Relaxed point defects in Zr2TaC2 (C2/c)

Each is one defect in a periodic cell, named by the atoms that it adds and removes. Nearby atoms may have rearranged, and its site needn't be the most stable one. Unless it was free, the lattice is the bulk crystal's, which may come from another functional.

One interstitial H atom (C16HTa8Zr16), relaxed in r2SCAN with the lattice free:
41
Lattice="4.4978 4.9749 -5.3071 8.9972 -0.003 -10.6154 -11.1734 -9.9509 -0.0127" pbc="T T T"
Zr 4.698 -2.454 -14.566
Ta 7.482 -0.608 -14.565
C 5.73 -0.817 -13.235
C 8.392 0.803 -13.222
Zr 1.043 -5.731 -11.918
Zr 3.838 -0.774 -11.912
Ta 6.63 0.586 -11.911
Zr 9.439 2.437 -11.915
C -0.845 -5.792 -10.584
C 2.085 -4.175 -10.589
C 7.534 -0.815 -10.575
C 4.88 0.797 -10.584
Zr -2.594 -9.197 -9.263
Ta -2.596 -5.584 -9.263
Zr 0.19 -4.215 -9.254
Zr 2.993 -2.463 -9.259
Ta 5.784 -0.605 -9.252
Zr 5.778 2.516 -9.242
C -4.354 -5.799 -7.938
C -1.699 -4.18 -7.929
C 4.028 -0.82 -7.928
C 6.682 0.803 -7.922
Zr -3.451 -7.515 -6.603
Ta -3.461 -4.405 -6.616
Zr -0.661 -2.533 -6.597
Zr 2.133 -0.776 -6.598
Ta 4.928 0.588 -6.595
Zr 4.924 4.206 -6.594
C -2.55 -5.796 -5.272
C -5.205 -4.178 -5.285
C 0.245 -0.817 -5.271
C 3.175 0.796 -5.272
H -2.375 -2.244 -5.114
Zr -7.109 -7.431 -3.946
Ta -4.304 -5.584 -3.949
Zr -1.502 -4.24 -3.938
Zr 1.277 0.747 -3.948
C -6.057 -5.788 -2.627
C -3.401 -4.179 -2.619
Ta -5.154 -4.38 -1.298
Zr -2.36 -2.54 -1.288

Cu in place of one Zr atom (C24CuTa12Zr23), relaxed in r2SCAN:
60
Lattice="-6.6764 -4.9757 -5.3194 -13.3529 0 -10.6388 3.4137 0 -10.6266" pbc="T T T"
C -13.378 -4.156 -23.935
Ta -15.095 -4.39 -22.59
Zr -12.313 -2.542 -22.622
C -16.854 -4.171 -21.289
C -11.265 -4.143 -21.265
Zr -13.17 -4.222 -19.943
Zr -10.366 -2.403 -19.937
C -15.05 -4.174 -18.608
C -9.467 -4.143 -18.609
C -9.296 -0.813 -18.579
Ta -16.804 -4.37 -17.292
Ta -11.217 -4.383 -17.272
Ta -5.637 -4.39 -17.285
Zr -13.996 -2.526 -17.289
Zr -8.418 -2.542 -17.252
Zr -5.634 -0.755 -17.28
Zr -11.214 -0.735 -17.311
C -12.973 -4.176 -15.956
C -18.578 -4.135 -15.957
C -7.353 -4.156 -15.939
C -7.516 -0.826 -15.933
Cu -3.689 -4.444 -14.618
Zr -14.874 -4.219 -14.628
Zr -9.272 -4.219 -14.62
Zr -12.073 -2.447 -14.624
Zr -6.417 -2.448 -14.64
Ta -9.286 -0.593 -14.62
Ta -3.689 -0.553 -14.618
C -11.172 -4.176 -13.291
C -5.568 -4.135 -13.291
C -11.045 -0.793 -13.289
C -5.427 -0.814 -13.301
Ta -12.929 -4.383 -11.975
Ta -7.342 -4.37 -11.956
Zr -10.149 -2.526 -11.958
Zr -4.477 -2.537 -12.022
Zr -7.341 -0.768 -11.954
Zr -1.745 -0.755 -11.955
Zr -12.931 -0.735 -11.936
C 1.917 -0.813 -10.657
C -9.095 -4.174 -10.64
C -9.247 -0.799 -10.632
C -3.641 -0.817 -10.632
Zr -10.975 -4.222 -9.305
Zr -5.396 -4.206 -9.304
Zr -8.214 -2.442 -9.294
Zr -2.579 -2.442 -9.314
Ta -11.032 -0.565 -9.318
Ta -5.396 -0.598 -9.304
Ta 0.239 -0.565 -9.291
C -7.291 -4.171 -7.958
C -7.152 -0.817 -7.976
C -1.546 -0.799 -7.977
Zr -3.451 -0.768 -6.655
Zr -6.316 -2.537 -6.587
C -5.365 -0.814 -5.307
C 0.252 -0.793 -5.319
Zr -4.376 -2.448 -3.969
Ta -1.507 -0.593 -3.989
C -3.277 -0.826 -2.676

Cu in place of one Ta atom (C24CuTa11Zr24), relaxed in r2SCAN:
60
Lattice="-6.6764 -4.9757 -5.3194 -13.3529 0 -10.6388 3.4137 0 -10.6266" pbc="T T T"
C -13.336 -4.157 -23.922
Ta -15.104 -4.349 -22.611
Zr -12.357 -2.488 -22.598
C -11.293 -4.107 -21.356
C -16.848 -4.168 -21.271
Zr -13.111 -4.235 -19.932
Zr -10.362 -2.495 -19.936
C -15.03 -4.179 -18.614
C -9.322 -0.807 -18.612
C -9.432 -4.105 -18.515
Ta -16.796 -4.382 -17.294
Ta -11.205 -4.405 -17.334
Ta -5.62 -4.348 -17.259
Zr -13.99 -2.542 -17.288
Zr -8.368 -2.488 -17.273
Zr -11.216 -0.756 -17.278
Zr -5.619 -0.722 -17.274
C -18.57 -4.164 -15.958
C -12.962 -4.177 -15.961
C -7.387 -4.157 -15.948
C -7.499 -0.798 -15.944
Zr -14.858 -4.21 -14.633
Zr -9.279 -4.211 -14.611
Zr -3.686 -4.239 -14.617
Zr -12.068 -2.451 -14.623
Zr -6.459 -2.455 -14.622
Ta -9.263 -0.591 -14.631
Cu -3.687 -0.549 -14.617
C -11.175 -4.177 -13.283
C -5.568 -4.165 -13.286
C -11.029 -0.809 -13.301
C -5.424 -0.848 -13.309
Ta -7.341 -4.382 -11.95
Zr -10.146 -2.541 -11.956
Zr -4.532 -2.533 -11.965
Zr -12.921 -0.757 -11.967
Zr -7.346 -0.784 -11.956
Zr -1.752 -0.721 -11.959
Ta -12.932 -4.405 -11.911
C -9.107 -4.18 -10.63
C -9.221 -0.802 -10.635
C -3.636 -0.802 -10.645
C 1.952 -0.808 -10.62
Zr -11.027 -4.234 -9.313
Zr -5.391 -4.211 -9.303
Zr -8.208 -2.443 -9.294
Zr -2.575 -2.443 -9.313
Ta -10.975 -0.587 -9.311
Ta -5.392 -0.59 -9.303
Ta 0.19 -0.588 -9.295
C -7.288 -4.167 -7.974
C -7.148 -0.801 -7.96
C -1.563 -0.803 -7.97
Zr -6.251 -2.534 -6.643
Zr -3.438 -0.784 -6.649
C -5.361 -0.847 -5.297
C 0.245 -0.809 -5.305
Zr -4.328 -2.454 -3.983
Ta -1.521 -0.59 -3.973
C -3.286 -0.798 -2.662

Cu in place of one C atom (C23CuTa12Zr24), relaxed in r2SCAN:
60
Lattice="-6.6764 -4.9757 -5.3194 -13.3529 0 -10.6388 3.4137 0 -10.6266" pbc="T T T"
C -13.327 -4.213 -23.902
Ta -15.088 -4.384 -22.587
Zr -12.315 -2.525 -22.563
C -16.851 -4.167 -21.277
C -11.275 -4.158 -21.252
Zr -13.196 -4.19 -19.94
Zr -10.375 -2.437 -19.931
C -15.063 -4.166 -18.602
C -9.481 -4.144 -18.585
C -9.324 -0.791 -18.609
Ta -16.814 -4.378 -17.282
Ta -5.624 -4.381 -17.286
Zr -14.008 -2.526 -17.28
Zr -11.216 -0.753 -17.289
Zr -5.596 -0.784 -17.25
Ta -11.227 -4.35 -17.238
Zr -8.448 -2.521 -17.246
C -18.55 -4.176 -15.958
C -12.989 -4.166 -15.956
C -7.371 -4.16 -15.949
C -7.522 -0.812 -15.941
Zr -14.854 -4.227 -14.619
Zr -9.276 -4.21 -14.645
Zr -3.665 -4.167 -14.624
Zr -12.056 -2.444 -14.644
Zr -6.516 -2.437 -14.596
Ta -9.28 -0.599 -14.619
Ta -3.828 -0.558 -14.509
C -11.164 -4.172 -13.293
C -5.568 -4.158 -13.295
C -11.026 -0.811 -13.301
C -5.492 -0.767 -13.254
Ta -13.013 -4.23 -12.102
Ta -7.314 -4.37 -11.964
Zr -10.125 -2.54 -11.973
Zr -12.915 -0.792 -11.965
Zr -7.351 -0.753 -11.954
Zr -1.754 -0.76 -11.987
Zr -4.561 -2.52 -11.942
C -9.085 -4.178 -10.645
C -9.231 -0.81 -10.634
C -3.636 -0.807 -10.631
C 1.963 -0.782 -10.62
Zr -5.388 -4.227 -9.32
Zr -8.162 -2.442 -9.332
Zr -2.592 -2.449 -9.324
Ta -10.988 -0.632 -9.308
Ta -5.395 -0.598 -9.298
Ta 0.211 -0.581 -9.307
Zr -10.899 -4.067 -9.202
C -7.28 -4.192 -7.998
C -7.152 -0.817 -7.996
C -1.536 -0.794 -7.997
Zr -6.254 -2.628 -6.77
Zr -3.358 -0.762 -6.725
Cu -5.357 -0.877 -5.26
C 0.247 -0.814 -5.321
Ta -1.511 -0.603 -4.004
Zr -4.16 -2.552 -3.903
C -3.241 -0.821 -2.646

Mo in place of one Zr atom (C24MoTa12Zr23), relaxed in r2SCAN:
60
Lattice="-6.6764 -4.9757 -5.3194 -13.3529 0 -10.6388 3.4137 0 -10.6266" pbc="T T T"
C -13.362 -4.157 -23.93
Ta -15.102 -4.367 -22.587
Zr -12.314 -2.51 -22.574
C -16.86 -4.174 -21.276
C -11.267 -4.161 -21.265
Zr -13.164 -4.22 -19.933
Zr -10.366 -2.458 -19.937
C -15.066 -4.166 -18.592
C -9.465 -4.161 -18.609
C -9.342 -0.803 -18.62
Ta -16.845 -4.373 -17.259
Ta -11.221 -4.386 -17.28
Ta -5.629 -4.367 -17.287
Zr -13.998 -2.528 -17.288
Zr -8.418 -2.51 -17.3
Zr -11.209 -0.754 -17.29
Zr -5.641 -0.729 -17.278
C -12.976 -4.175 -15.955
C -18.634 -4.169 -15.917
C -7.37 -4.157 -15.944
C -7.526 -0.813 -15.939
Zr -6.397 -2.449 -14.669
Mo -3.689 -4.413 -14.618
Zr -14.876 -4.21 -14.627
Zr -9.27 -4.21 -14.621
Zr -12.073 -2.443 -14.624
Ta -9.279 -0.587 -14.607
Ta -3.689 -0.592 -14.618
C -11.17 -4.175 -13.293
C -5.511 -4.169 -13.33
C -11.05 -0.793 -13.295
C -5.439 -0.822 -13.291
Ta -12.925 -4.386 -11.968
Ta -7.301 -4.373 -11.989
Zr -10.148 -2.528 -11.96
Zr -4.453 -2.537 -12.032
Zr -12.936 -0.754 -11.957
Zr -7.348 -0.767 -11.964
Zr -1.738 -0.729 -11.958
C -9.08 -4.166 -10.656
C -9.246 -0.8 -10.623
C -3.638 -0.809 -10.633
C 1.963 -0.803 -10.616
Zr -10.982 -4.22 -9.314
Zr -5.396 -4.2 -9.304
Zr -8.217 -2.442 -9.29
Zr -2.575 -2.442 -9.319
Ta -11.009 -0.588 -9.3
Ta -5.396 -0.596 -9.304
Ta 0.216 -0.588 -9.309
C -7.286 -4.174 -7.971
C -7.154 -0.809 -7.976
C -1.547 -0.8 -7.985
Zr -6.34 -2.537 -6.577
Zr -3.445 -0.767 -6.644
C -5.353 -0.822 -5.318
C 0.257 -0.793 -5.314
Ta -1.514 -0.587 -4.001
Zr -4.396 -2.449 -3.939
C -3.266 -0.813 -2.67

Mo in place of one Ta atom (C24MoTa11Zr24), relaxed in r2SCAN:
60
Lattice="-6.6764 -4.9757 -5.3194 -13.3529 0 -10.6388 3.4137 0 -10.6266" pbc="T T T"
C -13.344 -4.169 -23.924
Ta -15.104 -4.383 -22.604
Zr -12.306 -2.531 -22.587
C -16.855 -4.169 -21.275
C -11.273 -4.154 -21.28
Zr -13.147 -4.224 -19.939
Zr -10.366 -2.449 -19.937
C -15.048 -4.172 -18.614
C -9.459 -4.154 -18.594
C -9.327 -0.804 -18.614
Ta -16.802 -4.384 -17.286
Ta -11.216 -4.389 -17.293
Ta -5.628 -4.383 -17.27
Zr -14.01 -2.531 -17.286
Zr -8.426 -2.531 -17.287
Zr -11.223 -0.76 -17.283
Zr -5.634 -0.761 -17.28
C -18.561 -4.16 -15.963
C -12.97 -4.171 -15.958
C -7.388 -4.169 -15.95
C -7.518 -0.811 -15.943
Zr -14.867 -4.218 -14.631
Zr -9.278 -4.218 -14.616
Zr -3.689 -4.217 -14.618
Zr -12.073 -2.449 -14.624
Zr -6.463 -2.449 -14.633
Ta -9.277 -0.596 -14.626
Mo -3.689 -0.515 -14.618
C -11.175 -4.171 -13.289
C -5.585 -4.16 -13.285
C -11.032 -0.809 -13.296
C -5.427 -0.816 -13.306
Ta -12.93 -4.389 -11.954
Ta -7.343 -4.384 -11.962
Zr -10.136 -2.531 -11.962
Zr -4.527 -2.531 -11.971
Zr -12.923 -0.76 -11.965
Zr -7.324 -0.765 -11.973
Zr -1.745 -0.761 -11.956
C -9.097 -4.172 -10.633
C -9.225 -0.808 -10.638
C -3.644 -0.807 -10.632
C 1.948 -0.804 -10.621
Zr -10.998 -4.224 -9.309
Zr -5.396 -4.217 -9.304
Zr -8.196 -2.449 -9.305
Zr -2.597 -2.449 -9.303
Ta -10.983 -0.596 -9.31
Ta -5.396 -0.595 -9.304
Ta 0.19 -0.596 -9.299
C -7.29 -4.169 -7.973
C -7.149 -0.807 -7.976
C -1.567 -0.808 -7.971
Zr -6.265 -2.531 -6.638
Zr -3.469 -0.765 -6.635
C -5.365 -0.816 -5.303
C 0.239 -0.809 -5.312
Zr -4.329 -2.449 -3.975
Ta -1.516 -0.596 -3.983
C -3.275 -0.811 -2.666

Mo in place of one C atom (C23MoTa12Zr24), relaxed in r2SCAN:
60
Lattice="-6.6764 -4.9757 -5.3194 -13.3529 0 -10.6388 3.4137 0 -10.6266" pbc="T T T"
C -13.264 -4.263 -23.825
Ta -15.083 -4.376 -22.575
Zr -12.249 -2.515 -22.532
C -16.854 -4.161 -21.282
C -11.286 -4.137 -21.235
Zr -13.198 -4.183 -19.932
Zr -10.357 -2.387 -19.927
C -15.076 -4.146 -18.606
C -9.484 -4.12 -18.56
C -9.316 -0.773 -18.608
Ta -5.616 -4.363 -17.277
Ta -16.826 -4.335 -17.28
Zr -13.989 -2.521 -17.304
Zr -8.414 -2.509 -17.274
Zr -11.214 -0.734 -17.302
Ta -11.232 -4.339 -17.24
Zr -5.601 -0.805 -17.234
C -7.374 -4.144 -15.954
C -12.995 -4.153 -15.949
C -7.524 -0.807 -15.93
Zr -14.851 -4.238 -14.614
Zr -9.281 -4.194 -14.641
Zr -3.658 -4.105 -14.638
Zr -12.075 -2.44 -14.627
Zr -6.542 -2.424 -14.572
Ta -9.285 -0.583 -14.616
Ta -3.809 -0.512 -14.52
C -11.181 -4.154 -13.311
C -5.565 -4.133 -13.299
C -11.036 -0.802 -13.309
C -5.499 -0.767 -13.241
Ta -12.948 -4.384 -11.993
Ta -7.327 -4.37 -11.973
Zr -10.152 -2.514 -11.977
Zr -12.905 -0.751 -11.953
Zr -7.368 -0.736 -11.959
Zr -4.584 -2.504 -11.931
Zr -1.744 -0.741 -11.944
C -9.093 -4.178 -10.666
C -9.252 -0.792 -10.646
C -3.639 -0.793 -10.631
C 1.975 -0.759 -10.611
Zr -5.403 -4.255 -9.361
Zr -8.251 -2.451 -9.371
Zr -10.986 -4.239 -9.289
Zr -2.595 -2.436 -9.327
Ta -11.004 -0.595 -9.313
Ta -5.402 -0.585 -9.323
Ta 0.216 -0.56 -9.305
C -7.333 -4.241 -8.08
C -7.185 -0.816 -8.049
C -1.544 -0.788 -8.004
Zr -6.344 -2.66 -7.01
Zr -3.389 -0.749 -6.728
C -5.188 -4.01 -5.321
Mo -5.376 -1.385 -5.253
C 0.233 -0.827 -5.339
Ta -1.529 -0.642 -4.017
Zr -4.037 -2.593 -3.722
C -3.228 -0.799 -2.599

Ti in place of one Zr atom (C24Ta12TiZr23), relaxed in r2SCAN:
60
Lattice="-6.6764 -4.9757 -5.3194 -13.3529 0 -10.6388 3.4137 0 -10.6266" pbc="T T T"
C -13.359 -4.161 -23.926
Ta -15.107 -4.375 -22.599
Zr -12.312 -2.521 -22.588
C -16.856 -4.168 -21.275
C -11.269 -4.161 -21.267
Zr -13.164 -4.218 -19.937
Zr -10.366 -2.453 -19.937
C -15.063 -4.167 -18.599
C -9.463 -4.161 -18.607
C -9.35 -0.786 -18.633
Ta -16.829 -4.376 -17.272
Ta -11.217 -4.384 -17.279
Ta -5.625 -4.375 -17.275
Zr -14.004 -2.527 -17.286
Zr -8.42 -2.521 -17.286
Zr -11.211 -0.757 -17.29
Zr -5.638 -0.746 -17.279
C -12.975 -4.172 -15.956
C -18.63 -4.173 -15.916
C -7.373 -4.161 -15.948
C -7.526 -0.81 -15.942
Ti -3.689 -4.356 -14.618
Zr -14.876 -4.211 -14.626
Zr -9.27 -4.211 -14.621
Zr -6.431 -2.453 -14.644
Zr -12.073 -2.443 -14.624
Ta -9.281 -0.59 -14.618
Ta -3.689 -0.59 -14.618
C -11.171 -4.172 -13.291
C -5.516 -4.173 -13.331
C -11.042 -0.8 -13.294
C -5.44 -0.814 -13.294
Ta -12.928 -4.384 -11.969
Ta -7.317 -4.376 -11.975
Zr -10.141 -2.527 -11.962
Zr -4.494 -2.538 -12.007
Zr -12.935 -0.757 -11.958
Zr -7.342 -0.764 -11.963
Zr -1.741 -0.746 -11.956
C -9.082 -4.167 -10.648
C -9.242 -0.802 -10.629
C -3.64 -0.81 -10.632
C 1.971 -0.786 -10.602
Zr -10.982 -4.218 -9.31
Zr -5.396 -4.204 -9.304
Zr -8.205 -2.443 -9.297
Zr -2.588 -2.443 -9.312
Ta -11.006 -0.589 -9.303
Ta -5.396 -0.594 -9.304
Ta 0.213 -0.589 -9.306
C -7.29 -4.168 -7.972
C -7.153 -0.81 -7.977
C -1.55 -0.802 -7.979
Zr -6.299 -2.538 -6.601
Zr -3.451 -0.764 -6.646
C -5.353 -0.814 -5.314
C 0.249 -0.8 -5.315
Zr -4.361 -2.453 -3.965
Ta -1.512 -0.59 -3.991
C -3.267 -0.81 -2.666

Ti in place of one Ta atom (C24Ta11TiZr24), relaxed in r2SCAN:
60
Lattice="-6.6764 -4.9757 -5.3194 -13.3529 0 -10.6388 3.4137 0 -10.6266" pbc="T T T"
C -13.346 -4.168 -23.922
Ta -15.102 -4.377 -22.6
Zr -12.313 -2.523 -22.599
C -16.854 -4.167 -21.274
C -11.266 -4.172 -21.275
Zr -13.144 -4.221 -19.937
Zr -10.366 -2.463 -19.937
C -15.051 -4.167 -18.609
C -9.466 -4.172 -18.599
C -9.325 -0.812 -18.61
Ta -16.808 -4.38 -17.286
Ta -11.216 -4.387 -17.297
Ta -5.63 -4.377 -17.274
Zr -14.015 -2.53 -17.28
Zr -8.419 -2.523 -17.275
Zr -11.219 -0.761 -17.28
Zr -5.625 -0.753 -17.27
C -18.566 -4.168 -15.958
C -12.972 -4.168 -15.957
C -7.386 -4.168 -15.952
C -7.519 -0.806 -15.946
Zr -14.866 -4.215 -14.625
Zr -9.279 -4.215 -14.622
Zr -3.689 -4.223 -14.618
Zr -12.073 -2.446 -14.624
Zr -6.489 -2.448 -14.613
Ta -9.275 -0.592 -14.623
Ti -3.689 -0.58 -14.618
C -11.173 -4.168 -13.291
C -5.58 -4.168 -13.29
C -11.032 -0.808 -13.298
C -5.43 -0.807 -13.301
Ta -12.929 -4.387 -11.95
Ta -7.337 -4.38 -11.962
Zr -10.131 -2.53 -11.967
Zr -4.549 -2.529 -11.96
Zr -12.927 -0.761 -11.968
Zr -7.339 -0.761 -11.962
Zr -1.754 -0.753 -11.966
C -9.095 -4.167 -10.638
C -9.23 -0.807 -10.633
C -3.642 -0.807 -10.634
C 1.946 -0.812 -10.626
Zr -11.001 -4.221 -9.31
Zr -5.396 -4.214 -9.304
Zr -8.192 -2.446 -9.305
Zr -2.6 -2.446 -9.304
Ta -10.984 -0.595 -9.309
Ta -5.396 -0.592 -9.304
Ta 0.192 -0.595 -9.3
C -7.291 -4.167 -7.974
C -7.151 -0.807 -7.975
C -1.563 -0.807 -7.976
Zr -6.244 -2.529 -6.649
Zr -3.453 -0.761 -6.647
C -5.362 -0.807 -5.308
C 0.24 -0.808 -5.311
Zr -4.303 -2.448 -3.996
Ta -1.518 -0.592 -3.986
C -3.273 -0.806 -2.663

Ti in place of one C atom (C23Ta12TiZr24), relaxed in r2SCAN:
60
Lattice="-6.6764 -4.9757 -5.3194 -13.3529 0 -10.6388 3.4137 0 -10.6266" pbc="T T T"
C -13.279 -4.228 -23.867
Ta -15.069 -4.372 -22.582
Zr -12.255 -2.509 -22.577
C -16.845 -4.157 -21.29
C -11.283 -4.078 -21.272
Zr -13.207 -4.139 -19.936
Zr -10.356 -2.377 -19.93
C -15.07 -4.148 -18.609
C -9.302 -0.766 -18.61
C -9.467 -4.071 -18.549
Ta -16.801 -4.378 -17.293
Ta -5.616 -4.364 -17.285
Zr -14.044 -2.515 -17.266
Zr -8.398 -2.504 -17.273
Zr -11.214 -0.734 -17.3
Ta -11.236 -4.316 -17.223
Zr -5.553 -0.78 -17.222
C -7.376 -4.158 -15.968
C -12.991 -4.151 -15.947
C -7.514 -0.786 -15.941
Zr -14.829 -4.25 -14.608
Zr -9.275 -4.198 -14.637
Zr -3.664 -4.166 -14.63
Zr -12.082 -2.441 -14.609
Zr -6.518 -2.41 -14.587
Ta -9.273 -0.588 -14.623
Ta -3.883 -0.405 -14.478
C -11.173 -4.16 -13.294
C -5.571 -4.137 -13.297
C -11.023 -0.815 -13.314
C -5.516 -0.751 -13.229
Ta -12.937 -4.378 -11.968
Ta -7.335 -4.366 -11.976
Zr -10.157 -2.538 -11.957
Zr -4.574 -2.492 -11.954
Zr -12.899 -0.751 -11.961
Zr -7.363 -0.74 -11.959
Zr -1.754 -0.747 -12.014
C -9.093 -4.168 -10.65
C -9.239 -0.813 -10.632
C -3.632 -0.784 -10.638
C 1.974 -0.756 -10.631
Zr -5.384 -4.245 -9.36
Zr -10.998 -4.219 -9.305
Zr -8.22 -2.45 -9.345
Zr -2.628 -2.432 -9.307
Ta -10.985 -0.592 -9.313
Ta -5.381 -0.58 -9.304
Ta 0.204 -0.561 -9.307
C -7.291 -4.192 -8.033
C -7.153 -0.824 -8.026
C -1.56 -0.789 -7.995
Zr -6.135 -2.633 -7.035
Zr -3.424 -0.749 -6.678
C -5.191 -4.083 -5.304
C 0.244 -0.817 -5.34
Ti -5.694 -1.635 -4.991
Ta -1.496 -0.598 -4.019
Zr -3.867 -2.559 -3.94
C -3.212 -0.788 -2.623

Nb in place of one Zr atom (C24NbTa12Zr23), relaxed in r2SCAN:
60
Lattice="-6.6764 -4.9757 -5.3194 -13.3529 0 -10.6388 3.4137 0 -10.6266" pbc="T T T"
C -13.354 -4.161 -23.926
Ta -15.103 -4.371 -22.594
Zr -12.313 -2.516 -22.581
C -16.857 -4.17 -21.273
C -11.267 -4.166 -21.267
Zr -13.162 -4.219 -19.936
Zr -10.366 -2.462 -19.937
C -15.061 -4.167 -18.599
C -9.465 -4.166 -18.607
C -9.345 -0.8 -18.627
Ta -16.83 -4.375 -17.27
Ta -11.219 -4.385 -17.28
Ta -5.629 -4.371 -17.28
Zr -14.003 -2.528 -17.286
Zr -8.419 -2.516 -17.293
Zr -11.213 -0.759 -17.282
Zr -5.639 -0.741 -17.279
C -12.975 -4.172 -15.956
C -18.609 -4.169 -15.933
C -7.378 -4.161 -15.948
C -7.526 -0.81 -15.943
Zr -6.429 -2.45 -14.651
Nb -3.689 -4.335 -14.618
Zr -14.873 -4.21 -14.627
Zr -9.272 -4.21 -14.62
Zr -12.073 -2.444 -14.624
Ta -9.278 -0.59 -14.615
Ta -3.689 -0.599 -14.618
C -11.171 -4.172 -13.292
C -5.536 -4.169 -13.315
C -11.042 -0.799 -13.297
C -5.442 -0.815 -13.291
Ta -12.927 -4.385 -11.967
Ta -7.316 -4.375 -11.978
Zr -10.142 -2.528 -11.961
Zr -4.486 -2.535 -12.008
Zr -12.932 -0.759 -11.965
Zr -7.343 -0.765 -11.965
Zr -1.74 -0.741 -11.956
C -9.084 -4.167 -10.649
C -9.239 -0.802 -10.628
C -3.639 -0.808 -10.631
C 1.967 -0.8 -10.608
Zr -10.984 -4.219 -9.311
Zr -5.396 -4.204 -9.304
Zr -8.208 -2.444 -9.296
Zr -2.584 -2.444 -9.313
Ta -10.995 -0.592 -9.303
Ta -5.396 -0.595 -9.304
Ta 0.203 -0.592 -9.306
C -7.288 -4.17 -7.975
C -7.153 -0.808 -7.978
C -1.553 -0.802 -7.981
Zr -6.306 -2.535 -6.601
Zr -3.45 -0.765 -6.644
C -5.35 -0.815 -5.318
C 0.25 -0.799 -5.312
Zr -4.364 -2.45 -3.958
Ta -1.515 -0.59 -3.994
C -3.266 -0.81 -2.666

Nb in place of one Ta atom (C24NbTa11Zr24), relaxed in r2SCAN:
60
Lattice="-6.6764 -4.9757 -5.3194 -13.3529 0 -10.6388 3.4137 0 -10.6266" pbc="T T T"
C -13.347 -4.168 -23.922
Ta -15.103 -4.38 -22.598
Zr -12.308 -2.527 -22.597
C -16.856 -4.168 -21.273
C -11.271 -4.16 -21.28
Zr -13.157 -4.217 -19.938
Zr -10.366 -2.451 -19.937
C -15.054 -4.167 -18.609
C -9.46 -4.16 -18.594
C -9.327 -0.807 -18.611
Ta -16.808 -4.382 -17.284
Ta -11.221 -4.383 -17.283
Ta -5.629 -4.38 -17.276
Zr -14.015 -2.529 -17.282
Zr -8.424 -2.527 -17.277
Zr -11.22 -0.761 -17.28
Zr -5.631 -0.759 -17.277
C -18.563 -4.168 -15.96
C -12.975 -4.167 -15.954
C -7.385 -4.168 -15.952
C -7.523 -0.807 -15.946
Zr -14.868 -4.215 -14.626
Zr -9.278 -4.215 -14.622
Zr -3.689 -4.218 -14.618
Zr -12.073 -2.447 -14.624
Zr -6.49 -2.447 -14.614
Ta -9.278 -0.594 -14.622
Nb -3.689 -0.594 -14.618
C -11.171 -4.167 -13.293
C -5.583 -4.168 -13.287
C -11.033 -0.809 -13.297
C -5.454 -0.811 -13.284
Ta -12.925 -4.383 -11.965
Ta -7.337 -4.382 -11.963
Zr -10.131 -2.529 -11.965
Zr -4.55 -2.53 -11.955
Zr -12.926 -0.761 -11.967
Zr -7.34 -0.76 -11.961
Zr -1.748 -0.759 -11.958
C -9.092 -4.167 -10.638
C -9.232 -0.808 -10.632
C -3.642 -0.808 -10.629
C 1.948 -0.807 -10.625
Zr -10.988 -4.217 -9.31
Zr -5.396 -4.217 -9.304
Zr -8.19 -2.448 -9.307
Zr -2.603 -2.448 -9.302
Ta -10.985 -0.595 -9.308
Ta -5.396 -0.593 -9.304
Ta 0.193 -0.595 -9.301
C -7.289 -4.168 -7.974
C -7.15 -0.808 -7.979
C -1.561 -0.808 -7.977
Zr -6.242 -2.53 -6.653
Zr -3.452 -0.76 -6.648
C -5.339 -0.811 -5.324
C 0.24 -0.809 -5.311
Zr -4.302 -2.447 -3.995
Ta -1.514 -0.594 -3.987
C -3.27 -0.807 -2.663

Nb in place of one C atom (C23NbTa12Zr24), relaxed in r2SCAN:
60
Lattice="-6.6764 -4.9757 -5.3194 -13.3529 0 -10.6388 3.4137 0 -10.6266" pbc="T T T"
C -13.258 -4.274 -23.814
Ta -15.076 -4.386 -22.564
Zr -12.243 -2.516 -22.522
C -16.85 -4.16 -21.277
C -11.268 -4.152 -21.233
Zr -13.179 -4.191 -19.928
Zr -10.341 -2.403 -19.93
C -15.07 -4.135 -18.605
C -9.475 -4.128 -18.565
C -9.314 -0.78 -18.601
Ta -5.617 -4.367 -17.273
Ta -16.832 -4.308 -17.273
Zr -13.964 -2.514 -17.316
Zr -8.411 -2.509 -17.272
Zr -11.208 -0.736 -17.297
Ta -11.224 -4.341 -17.249
Zr -5.595 -0.806 -17.228
C -12.989 -4.146 -15.953
C -7.365 -4.138 -15.948
C -7.516 -0.814 -15.919
Zr -14.855 -4.22 -14.616
Zr -9.278 -4.179 -14.645
Zr -3.66 -4.11 -14.63
Zr -12.078 -2.433 -14.627
Zr -6.536 -2.427 -14.566
Ta -9.284 -0.576 -14.606
Ta -3.776 -0.549 -14.531
C -11.178 -4.137 -13.32
C -5.558 -4.135 -13.293
C -11.037 -0.783 -13.306
C -5.476 -0.777 -13.249
Ta -12.953 -4.359 -12.016
Ta -7.318 -4.357 -11.972
Zr -10.156 -2.498 -11.973
Zr -12.903 -0.749 -11.95
Zr -7.362 -0.727 -11.96
Zr -4.575 -2.505 -11.929
Zr -1.742 -0.732 -11.932
C -9.09 -4.165 -10.67
C -9.25 -0.771 -10.647
C -3.637 -0.789 -10.627
C 1.979 -0.762 -10.606
Zr -5.407 -4.246 -9.358
Zr -8.253 -2.439 -9.375
Zr -10.968 -4.212 -9.271
Zr -2.574 -2.433 -9.337
Ta -11.003 -0.594 -9.316
Ta -5.4 -0.579 -9.321
Ta 0.221 -0.56 -9.301
C -7.343 -4.248 -8.086
C -7.191 -0.797 -8.056
C -1.534 -0.782 -8.005
Zr -6.414 -2.664 -6.995
Zr -3.363 -0.726 -6.762
C -5.188 -3.996 -5.312
Nb -5.267 -1.45 -5.314
C 0.233 -0.817 -5.337
Ta -1.544 -0.643 -4.025
Zr -4.124 -2.604 -3.616
C -3.225 -0.797 -2.587
